Relaxed structures: Fm-3m Pt(100) on Pm-3m SrZrO3(100)

9 cells of Pt(100) on 4 of SrZrO3(100), with [01-1] along [010]; the film is strained by −0.8% and −0.8% in the plane and +1.4% along its normal. The learned potential PET-MAD placed the film on the substrate, for up to three pairs of terminations. DFT then relaxed up to 6 Å on each side of the interface, with the rest of the substrate held and the rest of the film rigid, and the same atoms of each slab alone.

The interface (O60Pt54Sr20Zr20), relaxed in r2SCAN+rVV10:
154
Lattice="8.2797 0 0 0 8.2797 0 0 0 44.8" pbc="T T F"
O 2.052 2.053 6.971
O 6.191 2.053 6.971
O 2.052 6.193 6.971
O 6.191 6.193 6.971
Sr 0.012 0.011 7.282
Sr 4.152 0.011 7.282
Sr 0.012 4.151 7.282
Sr 4.152 4.151 7.282
Zr 2.069 2.069 8.997
Zr 6.209 2.069 8.997
Zr 2.069 6.209 8.997
Zr 6.209 6.209 8.997
O 4.137 2.063 9.054
O 8.277 2.063 9.054
O 2.067 4.137 9.053
O 6.207 4.137 9.053
O 4.137 6.203 9.054
O 8.277 6.203 9.054
O 2.067 8.277 9.053
O 6.207 8.277 9.053
O 2.069 2.069 11.129
O 6.209 2.069 11.129
O 2.069 6.209 11.129
O 6.209 6.209 11.129
Sr 0 4.137 11.189
Sr 4.14 4.137 11.189
Sr 0 8.277 11.189
Sr 4.14 8.277 11.189
O 2.07 0 13.184
O 6.21 0 13.184
O 0 2.07 13.184
Zr 2.07 2.07 13.184
O 4.14 2.07 13.184
Zr 6.21 2.07 13.184
O 2.07 4.14 13.184
O 6.21 4.14 13.184
O 0 6.21 13.184
Zr 2.07 6.21 13.184
O 4.14 6.21 13.184
Zr 6.21 6.21 13.184
Sr 0 0 15.254
Sr 4.14 0 15.254
O 2.07 2.07 15.254
O 6.21 2.07 15.254
Sr 0 4.14 15.254
Sr 4.14 4.14 15.254
O 2.07 6.21 15.254
O 6.21 6.21 15.254
O 2.07 0 17.324
O 6.21 0 17.324
O 0 2.07 17.324
Zr 2.07 2.07 17.324
O 4.14 2.07 17.324
Zr 6.21 2.07 17.324
O 2.07 4.14 17.324
O 6.21 4.14 17.324
O 0 6.21 17.324
Zr 2.07 6.21 17.324
O 4.14 6.21 17.324
Zr 6.21 6.21 17.324
Sr 0 0 19.394
Sr 4.14 0 19.394
O 2.07 2.07 19.394
O 6.21 2.07 19.394
Sr 0 4.14 19.394
Sr 4.14 4.14 19.394
O 2.07 6.21 19.394
O 6.21 6.21 19.394
O 4.139 1.644 21.297
O 4.139 6.636 21.298
O 1.62 0 21.367
O 6.659 0 21.363
Zr 2.091 2.044 21.449
Zr 6.188 2.044 21.449
Zr 2.09 6.236 21.449
Zr 6.188 6.236 21.449
O 0 2.441 21.529
O 2.443 4.14 21.54
O 5.835 4.14 21.542
O 0 5.839 21.529
Sr 0 4.141 23.431
Sr 4.138 -0.001 23.468
Sr 8.274 -0.001 23.462
O 2.373 1.787 23.514
O 5.909 1.78 23.515
O 2.371 6.494 23.514
O 5.912 6.5 23.514
Sr 4.137 4.14 23.587
O 0 2.064 24.942
O 0 6.216 24.944
O 1.997 4.14 24.97
O 6.281 4.14 24.966
Zr 1.972 2.152 25.481
Zr 6.307 2.153 25.481
Zr 1.972 6.128 25.482
Zr 6.307 6.127 25.482
O 1.943 0 25.747
O 4.14 2.27 25.727
O 4.14 6.011 25.726
O 6.34 0 25.75
Pt 1.385 0.004 27.758
Pt 6.906 0.004 27.758
Pt 4.146 2.763 27.75
Pt 4.146 5.524 27.75
Pt 4.145 0.003 28.134
Pt 1.357 2.791 28.093
Pt 6.931 2.79 28.091
Pt 1.357 5.494 28.093
Pt 6.931 5.494 28.092
Pt 0.003 1.31 29.925
Pt 2.832 4.142 29.931
Pt 5.449 4.142 29.926
Pt 0.003 6.971 29.928
Pt 2.756 1.391 29.969
Pt 5.53 1.392 29.97
Pt 2.757 6.893 29.969
Pt 5.529 6.892 29.97
Pt 0.002 4.141 30.086
Pt 1.386 0.001 31.964
Pt 4.142 0.002 31.956
Pt 6.9 0.001 31.964
Pt 1.39 2.751 31.961
Pt 4.142 2.759 31.966
Pt 6.893 2.752 31.96
Pt 1.39 5.531 31.961
Pt 4.142 5.524 31.966
Pt 6.893 5.53 31.961
Pt 0.002 1.381 33.935
Pt 2.762 1.381 33.935
Pt 5.522 1.381 33.935
Pt 0.002 4.141 33.935
Pt 2.762 4.141 33.935
Pt 5.522 4.141 33.935
Pt 0.002 6.901 33.935
Pt 2.762 6.901 33.935
Pt 5.522 6.901 33.935
Pt 1.382 0.001 35.921
Pt 4.142 0.001 35.921
Pt 6.902 0.001 35.921
Pt 1.382 2.761 35.921
Pt 4.142 2.761 35.921
Pt 6.902 2.761 35.921
Pt 1.382 5.521 35.921
Pt 4.142 5.521 35.921
Pt 6.902 5.521 35.921
Pt 0.003 1.383 37.858
Pt 2.763 1.383 37.858
Pt 5.522 1.383 37.858
Pt 0.003 4.143 37.858
Pt 2.763 4.143 37.858
Pt 5.522 4.143 37.858
Pt 0.003 6.903 37.858
Pt 2.763 6.903 37.858
Pt 5.522 6.903 37.858

The strained slab of Fm-3m Pt(100) alone (Pt54), relaxed in r2SCAN+rVV10:
54
Lattice="8.2797 0 0 0 8.2797 0 0 0 23.04" pbc="T T F"
Pt 1.38 2.759 6.605
Pt 4.14 2.759 6.604
Pt 6.9 2.759 6.605
Pt 1.38 5.518 6.605
Pt 4.14 5.518 6.604
Pt 6.9 5.518 6.605
Pt 1.38 8.278 6.604
Pt 4.14 8.278 6.604
Pt 6.9 8.278 6.604
Pt 0.001 1.378 8.557
Pt 2.76 1.378 8.557
Pt 5.52 1.378 8.557
Pt 0.001 4.138 8.558
Pt 2.761 4.138 8.557
Pt 5.52 4.138 8.557
Pt 0.001 6.898 8.557
Pt 2.76 6.898 8.557
Pt 5.52 6.898 8.557
Pt 1.38 2.757 10.533
Pt 4.14 2.757 10.533
Pt 6.9 2.757 10.533
Pt 1.38 5.517 10.533
Pt 4.14 5.518 10.533
Pt 6.9 5.517 10.533
Pt 1.38 8.277 10.533
Pt 4.14 8.277 10.533
Pt 6.9 8.277 10.533
Pt 0 1.376 12.509
Pt 2.76 1.376 12.509
Pt 5.52 1.376 12.509
Pt 0 4.136 12.509
Pt 2.76 4.136 12.509
Pt 5.52 4.136 12.509
Pt 0 6.896 12.509
Pt 2.76 6.896 12.509
Pt 5.52 6.896 12.509
Pt 1.381 2.756 14.495
Pt 4.14 2.756 14.495
Pt 6.9 2.756 14.495
Pt 1.381 5.516 14.495
Pt 4.14 5.516 14.495
Pt 6.9 5.516 14.495
Pt 1.381 8.276 14.495
Pt 4.14 8.276 14.495
Pt 6.9 8.276 14.495
Pt 0.001 1.378 16.433
Pt 2.761 1.378 16.433
Pt 5.521 1.378 16.433
Pt 0.001 4.138 16.433
Pt 2.761 4.138 16.433
Pt 5.521 4.138 16.433
Pt 0.001 6.898 16.433
Pt 2.761 6.898 16.433
Pt 5.521 6.898 16.433

The interface (O60Pt54Sr20Zr20), relaxed in r2SCAN+rVV10:
154
Lattice="8.2797 0 0 0 8.2797 0 0 0 44.8" pbc="T T F"
O 0.002 2.064 7.038
Zr 2.068 2.065 7.024
O 4.141 2.064 7.038
Zr 6.207 2.065 7.024
O 2.075 4.136 7.037
O 6.215 4.136 7.037
O 0.002 6.204 7.038
Zr 2.068 6.205 7.024
O 4.141 6.204 7.038
Zr 6.207 6.205 7.024
O 2.075 8.276 7.037
O 6.215 8.276 7.037
Sr 4.132 4.134 8.858
Sr 8.272 4.134 8.858
Sr 4.132 8.274 8.858
Sr 8.272 8.274 8.858
O 2.075 2.068 8.978
O 6.215 2.068 8.978
O 2.075 6.208 8.978
O 6.215 6.208 8.978
O 0.004 2.07 11.064
Zr 2.071 2.069 11.069
O 4.144 2.07 11.064
Zr 6.21 2.069 11.069
O 2.084 4.139 11.066
O 6.224 4.139 11.066
O 0.004 6.21 11.064
Zr 2.071 6.209 11.069
O 4.144 6.21 11.064
Zr 6.21 6.209 11.069
O 2.084 8.279 11.066
O 6.224 8.279 11.066
Sr 0 0 13.115
Sr 4.14 0 13.115
O 2.07 2.07 13.115
O 6.21 2.07 13.115
Sr 0 4.14 13.115
Sr 4.14 4.14 13.115
O 2.07 6.21 13.115
O 6.21 6.21 13.115
O 2.07 0 15.185
O 6.21 0 15.185
O 0 2.07 15.185
Zr 2.07 2.07 15.185
O 4.14 2.07 15.185
Zr 6.21 2.07 15.185
O 2.07 4.14 15.185
O 6.21 4.14 15.185
O 0 6.21 15.185
Zr 2.07 6.21 15.185
O 4.14 6.21 15.185
Zr 6.21 6.21 15.185
Sr 0 0 17.255
Sr 4.14 0 17.255
O 2.07 2.07 17.255
O 6.21 2.07 17.255
Sr 0 4.14 17.255
Sr 4.14 4.14 17.255
O 2.07 6.21 17.255
O 6.21 6.21 17.255
O 2.07 0 19.325
O 6.21 0 19.325
O 0 2.07 19.325
Zr 2.07 2.07 19.325
O 4.14 2.07 19.325
Zr 6.21 2.07 19.325
O 2.07 4.14 19.325
O 6.21 4.14 19.325
O 0 6.21 19.325
Zr 2.07 6.21 19.325
O 4.14 6.21 19.325
Zr 6.21 6.21 19.325
Sr 0.088 4.143 21.323
Sr 4.022 4.135 21.311
Sr 8.265 8.278 21.336
Sr 4.223 0.002 21.406
O 6.313 1.859 21.392
O 1.952 2.137 21.398
O 1.94 6.146 21.399
O 6.324 6.421 21.392
O 4.152 2.446 23.191
O 6.627 4.14 23.222
O 4.151 5.833 23.181
O 2.489 0 23.365
Zr 6.192 2.094 23.426
Zr 6.191 6.187 23.426
Zr 2.061 2.056 23.479
O 1.696 4.14 23.452
Zr 2.061 6.224 23.479
O 5.858 0 23.627
O 0.005 1.696 23.597
O 0.005 6.579 23.612
Sr 4.121 4.141 25.153
Sr 8.176 4.144 25.32
Sr 4.033 0 25.408
Sr 7.92 0.006 25.422
O 2.414 2.142 25.494
O 6.079 2.323 25.471
O 6.066 5.953 25.471
O 2.425 6.136 25.493
Pt 2.716 2.658 27.49
Pt 5.673 2.666 27.484
Pt 2.715 5.627 27.493
Pt 5.673 5.622 27.486
Pt 5.62 0.004 28.104
Pt 0.068 2.756 28.091
Pt 0.068 5.526 28.09
Pt 2.848 0.003 28.17
Pt 0.104 0.001 28.26
Pt 4.222 4.136 29.262
Pt 1.621 4.141 29.85
Pt 4.241 1.542 29.888
Pt 6.827 4.141 29.868
Pt 4.241 6.735 29.882
Pt 6.928 1.45 30.005
Pt 1.533 1.462 30.014
Pt 1.534 6.819 30.013
Pt 6.927 6.832 30.003
Pt 0.096 -0.001 31.924
Pt 2.882 -0.001 31.895
Pt 5.588 -0.001 31.897
Pt 0.093 2.792 31.895
Pt 2.886 2.797 31.91
Pt 5.583 2.794 31.91
Pt 0.093 5.489 31.893
Pt 2.886 5.483 31.909
Pt 5.582 5.486 31.909
Pt 1.475 1.379 33.881
Pt 4.235 1.379 33.881
Pt 6.995 1.379 33.881
Pt 1.475 4.139 33.881
Pt 4.235 4.139 33.881
Pt 6.995 4.139 33.881
Pt 1.475 6.899 33.881
Pt 4.235 6.899 33.881
Pt 6.995 6.899 33.881
Pt 0.096 2.759 35.867
Pt 2.856 2.759 35.867
Pt 5.615 2.759 35.867
Pt 0.096 5.518 35.867
Pt 2.856 5.518 35.867
Pt 5.615 5.518 35.867
Pt 0.096 8.278 35.867
Pt 2.856 8.278 35.867
Pt 5.615 8.278 35.867
Pt 1.476 1.381 37.804
Pt 4.236 1.381 37.804
Pt 6.996 1.381 37.804
Pt 1.476 4.141 37.804
Pt 4.236 4.141 37.804
Pt 6.996 4.141 37.804
Pt 1.476 6.901 37.804
Pt 4.236 6.901 37.804
Pt 6.996 6.901 37.804
